Relaxed structures from a DFT study of cyclo[CH2CH2CH2CH2CH2] adsorbed on Ru(10-15)

They can include metastable forms and reference structures, such as a clean host or a free molecule. Learned potentials proposed many of the starting structures, and made any amorphous part.

A slab (C5H10Ru80), relaxed in rev-vdW-DF2 with the first 40 atoms held:
95
Lattice="12.5651 0 0 -1.1695 10.7792 0 0 0 25" pbc="T T F"
Ru 6.883 0.747 6
Ru 6.591 3.442 6
Ru 6.299 6.136 6
Ru 6.006 8.831 6
Ru 0.308 0.034 6.134
Ru 0.016 2.728 6.134
Ru -0.276 5.423 6.134
Ru -0.569 8.118 6.134
Ru 4.544 1.856 6.803
Ru 4.252 4.551 6.803
Ru 3.96 7.246 6.803
Ru 3.667 9.941 6.803
Ru 10.535 1.143 6.937
Ru 10.242 3.838 6.937
Ru 9.95 6.533 6.937
Ru 9.657 9.227 6.937
Ru 2.498 0.271 7.607
Ru 2.205 2.966 7.607
Ru 1.913 5.661 7.607
Ru 1.621 8.355 7.607
Ru 8.196 2.252 7.741
Ru 7.903 4.947 7.741
Ru 7.611 7.642 7.741
Ru 7.318 10.337 7.741
Ru 0.159 1.381 8.411
Ru -0.134 4.075 8.411
Ru -0.426 6.77 8.411
Ru -0.718 9.465 8.411
Ru 6.149 0.667 8.544
Ru 5.857 3.362 8.544
Ru 5.564 6.057 8.544
Ru 5.272 8.752 8.544
Ru 10.385 2.49 9.214
Ru 10.092 5.185 9.214
Ru 9.8 7.88 9.214
Ru 9.508 10.574 9.214
Ru 3.81 1.777 9.348
Ru 3.518 4.471 9.348
Ru 3.225 7.166 9.348
Ru 2.933 9.861 9.348
Ru 8.346 0.906 10.008
Ru 8.056 3.601 10.008
Ru 7.763 6.296 10.008
Ru 7.47 8.991 10.008
Ru 1.768 0.191 10.118
Ru 1.476 2.885 10.114
Ru 1.183 5.581 10.112
Ru 0.891 8.276 10.114
Ru 6.001 2.016 10.797
Ru 5.708 4.71 10.795
Ru 5.416 7.404 10.794
Ru 5.124 10.099 10.797
Ru 11.966 1.299 10.934
Ru 11.674 3.993 10.933
Ru 11.382 6.688 10.933
Ru 11.089 9.383 10.934
Ru 3.93 0.426 11.642
Ru 3.635 3.119 11.648
Ru 3.34 5.815 11.65
Ru 3.049 8.512 11.648
Ru 9.629 2.408 11.742
Ru 9.336 5.103 11.743
Ru 9.043 7.799 11.743
Ru 8.751 10.493 11.741
Ru 1.577 1.537 12.327
Ru 1.285 4.232 12.32
Ru 0.993 6.919 12.321
Ru 0.701 9.614 12.327
Ru 7.551 0.821 12.468
Ru 7.259 3.518 12.469
Ru 6.965 6.21 12.469
Ru 6.674 8.902 12.469
Ru 11.88 2.659 13.08
Ru 11.596 5.349 13.08
Ru 11.296 8.036 13.079
Ru 10.993 10.736 13.082
Ru 5.328 1.947 13.236
Ru 5.03 4.64 13.229
Ru 4.738 7.326 13.229
Ru 4.452 10.02 13.236
H 2.207 1.598 14.693
H 1.347 9.676 14.683
H 4.493 1.682 15.291
H 3.596 10.091 15.296
H 0.659 0.049 15.717
C 2.359 1.45 15.787
C 1.459 9.844 15.779
C 3.847 1.188 16.063
C 2.851 10.429 16.062
C 1.648 0.16 16.205
H 1.974 2.356 16.276
H 1.286 8.87 16.259
H 4.167 1.626 17.02
H 3.253 10.072 17.022
H 1.48 0.137 17.296

A slab (C5H10Ru80), relaxed in rev-vdW-DF2 with the first 40 atoms held:
95
Lattice="12.5651 0 0 -1.1695 10.7792 0 0 0 25" pbc="T T F"
Ru 6.883 0.747 6
Ru 6.591 3.442 6
Ru 6.299 6.136 6
Ru 6.006 8.831 6
Ru 0.308 0.034 6.134
Ru 0.016 2.728 6.134
Ru -0.276 5.423 6.134
Ru -0.569 8.118 6.134
Ru 4.544 1.856 6.803
Ru 4.252 4.551 6.803
Ru 3.96 7.246 6.803
Ru 3.667 9.941 6.803
Ru 10.535 1.143 6.937
Ru 10.242 3.838 6.937
Ru 9.95 6.533 6.937
Ru 9.657 9.227 6.937
Ru 2.498 0.271 7.607
Ru 2.205 2.966 7.607
Ru 1.913 5.661 7.607
Ru 1.621 8.355 7.607
Ru 8.196 2.252 7.741
Ru 7.903 4.947 7.741
Ru 7.611 7.642 7.741
Ru 7.318 10.337 7.741
Ru 0.159 1.381 8.411
Ru -0.134 4.075 8.411
Ru -0.426 6.77 8.411
Ru -0.718 9.465 8.411
Ru 6.149 0.667 8.544
Ru 5.857 3.362 8.544
Ru 5.564 6.057 8.544
Ru 5.272 8.752 8.544
Ru 10.385 2.49 9.214
Ru 10.092 5.185 9.214
Ru 9.8 7.88 9.214
Ru 9.508 10.574 9.214
Ru 3.81 1.777 9.348
Ru 3.518 4.471 9.348
Ru 3.225 7.166 9.348
Ru 2.933 9.861 9.348
Ru 8.346 0.908 10.008
Ru 8.055 3.601 10.007
Ru 7.761 6.293 10.008
Ru 7.468 8.99 10.009
Ru 1.768 0.191 10.113
Ru 1.477 2.884 10.114
Ru 1.184 5.582 10.114
Ru 0.891 8.276 10.113
Ru 6.003 2.015 10.794
Ru 5.71 4.71 10.795
Ru 5.418 7.405 10.795
Ru 5.124 10.1 10.796
Ru 11.975 1.295 10.942
Ru 11.675 3.993 10.934
Ru 11.389 6.693 10.942
Ru 11.094 9.383 10.949
Ru 3.927 0.427 11.648
Ru 3.638 3.124 11.645
Ru 3.346 5.814 11.645
Ru 3.05 8.509 11.647
Ru 9.627 2.409 11.738
Ru 9.336 5.101 11.739
Ru 9.042 7.796 11.713
Ru 8.75 10.494 11.713
Ru 1.582 1.533 12.324
Ru 1.287 4.228 12.321
Ru 0.997 6.923 12.324
Ru 0.704 9.618 12.327
Ru 7.55 0.82 12.471
Ru 7.26 3.516 12.471
Ru 6.967 6.21 12.471
Ru 6.669 8.905 12.474
Ru 11.895 2.675 13.084
Ru 11.606 5.328 13.084
Ru 11.329 8.034 13.118
Ru 11.034 10.752 13.118
Ru 5.323 1.942 13.23
Ru 5.032 4.636 13.232
Ru 4.741 7.33 13.231
Ru 4.447 10.027 13.231
H 9.735 8.091 14.329
H 9.488 10.362 14.328
C 10.121 8.51 15.324
C 9.959 10.036 15.322
H 11.162 8.179 15.518
H 10.907 10.58 15.511
H 7.388 8.995 15.57
H 9.438 0.461 16.082
H 8.714 6.982 16.077
C 9.121 7.961 16.368
C 8.059 9.065 16.446
C 8.87 10.365 16.37
H 9.627 7.844 17.341
H 9.342 10.582 17.342
H 7.438 8.999 17.35

A slab (C5H10Ru80), relaxed in rev-vdW-DF2 with the first 40 atoms held:
95
Lattice="12.5651 0 0 -1.1695 10.7792 0 0 0 25" pbc="T T F"
Ru 6.883 0.747 6
Ru 6.591 3.442 6
Ru 6.299 6.136 6
Ru 6.006 8.831 6
Ru 0.308 0.034 6.134
Ru 0.016 2.728 6.134
Ru -0.276 5.423 6.134
Ru -0.569 8.118 6.134
Ru 4.544 1.856 6.803
Ru 4.252 4.551 6.803
Ru 3.96 7.246 6.803
Ru 3.667 9.941 6.803
Ru 10.535 1.143 6.937
Ru 10.242 3.838 6.937
Ru 9.95 6.533 6.937
Ru 9.657 9.227 6.937
Ru 2.498 0.271 7.607
Ru 2.205 2.966 7.607
Ru 1.913 5.661 7.607
Ru 1.621 8.355 7.607
Ru 8.196 2.252 7.741
Ru 7.903 4.947 7.741
Ru 7.611 7.642 7.741
Ru 7.318 10.337 7.741
Ru 0.159 1.381 8.411
Ru -0.134 4.075 8.411
Ru -0.426 6.77 8.411
Ru -0.718 9.465 8.411
Ru 6.149 0.667 8.544
Ru 5.857 3.362 8.544
Ru 5.564 6.057 8.544
Ru 5.272 8.752 8.544
Ru 10.385 2.49 9.214
Ru 10.092 5.185 9.214
Ru 9.8 7.88 9.214
Ru 9.508 10.574 9.214
Ru 3.81 1.777 9.348
Ru 3.518 4.471 9.348
Ru 3.225 7.166 9.348
Ru 2.933 9.861 9.348
Ru 8.346 0.906 10.008
Ru 8.056 3.601 10.008
Ru 7.764 6.296 10.008
Ru 7.47 8.991 10.008
Ru 1.768 0.191 10.117
Ru 1.476 2.886 10.114
Ru 1.183 5.581 10.112
Ru 0.89 8.276 10.114
Ru 6.001 2.016 10.797
Ru 5.708 4.71 10.794
Ru 5.416 7.404 10.794
Ru 5.124 10.098 10.797
Ru 11.966 1.299 10.934
Ru 11.674 3.994 10.933
Ru 11.382 6.689 10.933
Ru 11.089 9.383 10.934
Ru 3.93 0.426 11.641
Ru 3.635 3.119 11.647
Ru 3.34 5.815 11.65
Ru 3.049 8.512 11.648
Ru 9.629 2.408 11.742
Ru 9.336 5.103 11.743
Ru 9.043 7.799 11.744
Ru 8.751 10.493 11.741
Ru 1.578 1.537 12.327
Ru 1.285 4.232 12.32
Ru 0.994 6.92 12.321
Ru 0.701 9.614 12.328
Ru 7.551 0.82 12.468
Ru 7.259 3.518 12.469
Ru 6.966 6.21 12.469
Ru 6.674 8.902 12.469
Ru 11.88 2.66 13.08
Ru 11.596 5.349 13.08
Ru 11.296 8.037 13.079
Ru 10.994 10.737 13.082
Ru 5.329 1.947 13.236
Ru 5.03 4.64 13.229
Ru 4.738 7.326 13.229
Ru 4.451 10.02 13.236
H 2.304 1.613 14.648
H 1.263 9.676 14.755
H 4.593 1.67 15.332
H 3.521 10.066 15.251
H 0.66 0.204 15.74
C 2.429 1.515 15.751
C 1.408 9.9 15.837
C 3.895 1.194 16.069
C 2.835 10.43 16.06
C 1.655 0.282 16.221
H 2.081 2.464 16.186
H 1.2 8.965 16.376
H 4.193 1.608 17.044
H 3.275 10.052 16.995
H 1.491 0.314 17.312

A slab (C5H10Ru80), relaxed in rev-vdW-DF2 with the first 40 atoms held:
95
Lattice="12.5651 0 0 -1.1695 10.7792 0 0 0 25" pbc="T T F"
Ru 6.883 0.747 6
Ru 6.591 3.442 6
Ru 6.299 6.136 6
Ru 6.006 8.831 6
Ru 0.308 0.034 6.134
Ru 0.016 2.728 6.134
Ru -0.276 5.423 6.134
Ru -0.569 8.118 6.134
Ru 4.544 1.856 6.803
Ru 4.252 4.551 6.803
Ru 3.96 7.246 6.803
Ru 3.667 9.941 6.803
Ru 10.535 1.143 6.937
Ru 10.242 3.838 6.937
Ru 9.95 6.533 6.937
Ru 9.657 9.227 6.937
Ru 2.498 0.271 7.607
Ru 2.205 2.966 7.607
Ru 1.913 5.661 7.607
Ru 1.621 8.355 7.607
Ru 8.196 2.252 7.741
Ru 7.903 4.947 7.741
Ru 7.611 7.642 7.741
Ru 7.318 10.337 7.741
Ru 0.159 1.381 8.411
Ru -0.134 4.075 8.411
Ru -0.426 6.77 8.411
Ru -0.718 9.465 8.411
Ru 6.149 0.667 8.544
Ru 5.857 3.362 8.544
Ru 5.564 6.057 8.544
Ru 5.272 8.752 8.544
Ru 10.385 2.49 9.214
Ru 10.092 5.185 9.214
Ru 9.8 7.88 9.214
Ru 9.508 10.574 9.214
Ru 3.81 1.777 9.348
Ru 3.518 4.471 9.348
Ru 3.225 7.166 9.348
Ru 2.933 9.861 9.348
Ru 8.345 0.905 10.009
Ru 8.054 3.603 10.008
Ru 7.762 6.296 10.007
Ru 7.469 8.988 10.008
Ru 1.768 0.192 10.113
Ru 1.475 2.885 10.113
Ru 1.184 5.579 10.114
Ru 0.891 8.277 10.114
Ru 6.001 2.015 10.796
Ru 5.71 4.71 10.794
Ru 5.418 7.405 10.795
Ru 5.126 10.1 10.795
Ru 11.971 1.299 10.949
Ru 11.682 3.99 10.942
Ru 11.383 6.688 10.934
Ru 11.096 9.388 10.942
Ru 3.927 0.425 11.647
Ru 3.634 3.122 11.648
Ru 3.345 5.819 11.645
Ru 3.053 8.508 11.645
Ru 9.627 2.409 11.713
Ru 9.335 5.104 11.738
Ru 9.043 7.796 11.739
Ru 8.75 10.491 11.714
Ru 1.581 1.533 12.327
Ru 1.289 4.228 12.324
Ru 0.994 6.923 12.321
Ru 0.705 9.618 12.325
Ru 7.547 0.82 12.474
Ru 7.258 3.515 12.471
Ru 6.968 6.21 12.471
Ru 6.674 8.905 12.471
Ru 11.912 2.667 13.119
Ru 11.602 5.37 13.084
Ru 11.313 8.023 13.084
Ru 11.035 10.728 13.118
Ru 5.324 1.942 13.231
Ru 5.031 4.637 13.23
Ru 4.74 7.331 13.231
Ru 4.448 10.025 13.231
H 10.614 0.007 14.339
H 10.367 2.278 14.328
C 10.994 0.43 15.334
C 10.84 1.957 15.323
H 12.031 0.094 15.537
H 11.792 2.497 15.507
H 8.262 0.943 15.57
H 9.162 3.179 16.081
H 8.397 9.697 16.084
C 8.932 1.007 16.448
C 9.755 2.299 16.37
C 8.814 10.672 16.375
H 10.23 2.513 17.342
H 8.308 0.95 17.351
H 9.314 10.551 17.35

A slab (C5H10Ru80), relaxed in rev-vdW-DF2 with the first 40 atoms held:
95
Lattice="12.5651 0 0 -1.1695 10.7792 0 0 0 25" pbc="T T F"
Ru 6.883 0.747 6
Ru 6.591 3.442 6
Ru 6.299 6.136 6
Ru 6.006 8.831 6
Ru 0.308 0.034 6.134
Ru 0.016 2.728 6.134
Ru -0.276 5.423 6.134
Ru -0.569 8.118 6.134
Ru 4.544 1.856 6.803
Ru 4.252 4.551 6.803
Ru 3.96 7.246 6.803
Ru 3.667 9.941 6.803
Ru 10.535 1.143 6.937
Ru 10.242 3.838 6.937
Ru 9.95 6.533 6.937
Ru 9.657 9.227 6.937
Ru 2.498 0.271 7.607
Ru 2.205 2.966 7.607
Ru 1.913 5.661 7.607
Ru 1.621 8.355 7.607
Ru 8.196 2.252 7.741
Ru 7.903 4.947 7.741
Ru 7.611 7.642 7.741
Ru 7.318 10.337 7.741
Ru 0.159 1.381 8.411
Ru -0.134 4.075 8.411
Ru -0.426 6.77 8.411
Ru -0.718 9.465 8.411
Ru 6.149 0.667 8.544
Ru 5.857 3.362 8.544
Ru 5.564 6.057 8.544
Ru 5.272 8.752 8.544
Ru 10.385 2.49 9.214
Ru 10.092 5.185 9.214
Ru 9.8 7.88 9.214
Ru 9.508 10.574 9.214
Ru 3.81 1.777 9.348
Ru 3.518 4.471 9.348
Ru 3.225 7.166 9.348
Ru 2.933 9.861 9.348
Ru 8.348 0.906 10.009
Ru 8.056 3.601 10.008
Ru 7.762 6.296 10.009
Ru 7.469 8.991 10.01
Ru 1.768 0.191 10.113
Ru 1.475 2.886 10.112
Ru 1.183 5.58 10.113
Ru 0.89 8.275 10.114
Ru 6 2.015 10.794
Ru 5.708 4.71 10.794
Ru 5.418 7.405 10.795
Ru 5.125 10.1 10.796
Ru 11.966 1.299 10.935
Ru 11.674 3.994 10.935
Ru 11.382 6.688 10.934
Ru 11.089 9.383 10.935
Ru 3.925 0.425 11.646
Ru 3.632 3.121 11.649
Ru 3.34 5.816 11.646
Ru 3.05 8.511 11.643
Ru 9.629 2.408 11.743
Ru 9.336 5.104 11.743
Ru 9.043 7.798 11.743
Ru 8.751 10.492 11.743
Ru 1.579 1.534 12.322
Ru 1.287 4.227 12.322
Ru 0.995 6.922 12.323
Ru 0.702 9.618 12.323
Ru 7.549 0.822 12.47
Ru 7.257 3.515 12.468
Ru 6.964 6.208 12.47
Ru 6.672 8.905 12.471
Ru 11.888 2.654 13.081
Ru 11.595 5.348 13.081
Ru 11.3 8.042 13.079
Ru 11.01 10.739 13.081
Ru 5.321 1.947 13.228
Ru 5.03 4.63 13.228
Ru 4.738 7.324 13.237
Ru 4.444 10.033 13.237
H 1.686 7.08 15.078
H 1.252 9.415 15.08
H 4.045 7.288 15.244
H 3.561 9.967 15.172
C 2.013 7.557 16.02
C 1.748 9.086 16.012
C 3.526 7.392 16.241
C 3.121 9.751 16.189
H 3.087 10.725 16.698
H 3.802 6.487 16.801
H 1.453 7.064 16.829
H 5.066 8.883 16.79
H 1.08 9.374 16.838
C 3.986 8.7 16.886
H 3.741 8.683 17.963
